Relaxed crystal structures

Y4In2O9 (P21/c), relaxed in r2SCAN:
{"group": "P2_1/c", "cell": {"a": 7.3, "b": 10.89, "c": 11.577, "beta": 106.28}, "sites": [["Y", "4e", 0.0129, 0.1291, 0.286], ["Y", "4e", 0.1626, 0.608, 0.5893], ["Y", "4e", 0.347, 0.1258, 0.9398], ["Y", "4e", 0.4874, 0.6425, 0.2347], ["In", "4e", 0.1899, 0.1444, 0.6052], ["In", "4e", 0.3388, 0.6395, 0.9228], ["O", "4e", 0.0618, 0.2489, 0.4607], ["O", "4e", 0.081, 0.5186, 0.3936], ["O", "4e", 0.2076, -0.0363, 0.6382], ["O", "4e", 0.2032, 0.774, 0.2616], ["O", "4e", 0.2362, 0.2647, 0.2674], ["O", "4e", 0.3101, 0.4652, 0.8604], ["O", "4e", 0.38, 0.7551, 0.0661], ["O", "4e", 0.4302, 0.2388, 0.5982], ["O", "4e", 0.4359, 0.4947, 0.6115]]}

Sc4Al2O9 (P21/c), relaxed in r2SCAN:
{"group": "P2_1/c", "cell": {"a": 6.843, "b": 9.905, "c": 10.654, "beta": 106.98}, "sites": [["Sc", "4e", 0.0178, 0.1128, 0.3011], ["Sc", "4e", 0.1523, 0.6193, 0.5786], ["Sc", "4e", 0.3519, 0.1274, 0.9457], ["Sc", "4e", 0.4873, 0.6214, 0.2181], ["Al", "4e", 0.2126, 0.1635, 0.6282], ["Al", "4e", 0.3388, 0.6603, 0.897], ["O", "4e", 0.0619, 0.232, 0.4826], ["O", "4e", 0.0779, 0.5114, 0.3921], ["O", "4e", 0.2139, -0.0083, 0.6512], ["O", "4e", 0.1837, 0.7655, 0.2551], ["O", "4e", 0.2358, 0.2552, 0.2778], ["O", "4e", 0.3123, 0.4888, 0.862], ["O", "4e", 0.3671, 0.7376, 0.0495], ["O", "4e", 0.4377, 0.238, 0.6158], ["O", "4e", 0.4332, 0.5039, 0.6115]]}

Sc4Ga2O9 (P21/c), relaxed in r2SCAN:
{"group": "P2_1/c", "cell": {"a": 6.852, "b": 10.054, "c": 10.739, "beta": 106.36}, "sites": [["Sc", "4e", 0.0152, 0.1201, 0.2966], ["Sc", "4e", 0.1507, 0.6156, 0.5795], ["Sc", "4e", 0.3567, 0.127, 0.9461], ["Sc", "4e", 0.4932, 0.6261, 0.2222], ["Ga", "4e", 0.2065, 0.1557, 0.6242], ["Ga", "4e", 0.3333, 0.6522, 0.9055], ["O", "4e", 0.0591, 0.2353, 0.477], ["O", "4e", 0.0776, 0.5155, 0.3921], ["O", "4e", 0.2158, -0.0204, 0.6505], ["O", "4e", 0.1749, 0.7749, 0.2557], ["O", "4e", 0.2407, 0.2583, 0.28], ["O", "4e", 0.3107, 0.4772, 0.8652], ["O", "4e", 0.3711, 0.7439, 0.0577], ["O", "4e", 0.4396, 0.2422, 0.6128], ["O", "4e", 0.4311, 0.5022, 0.6117]]}
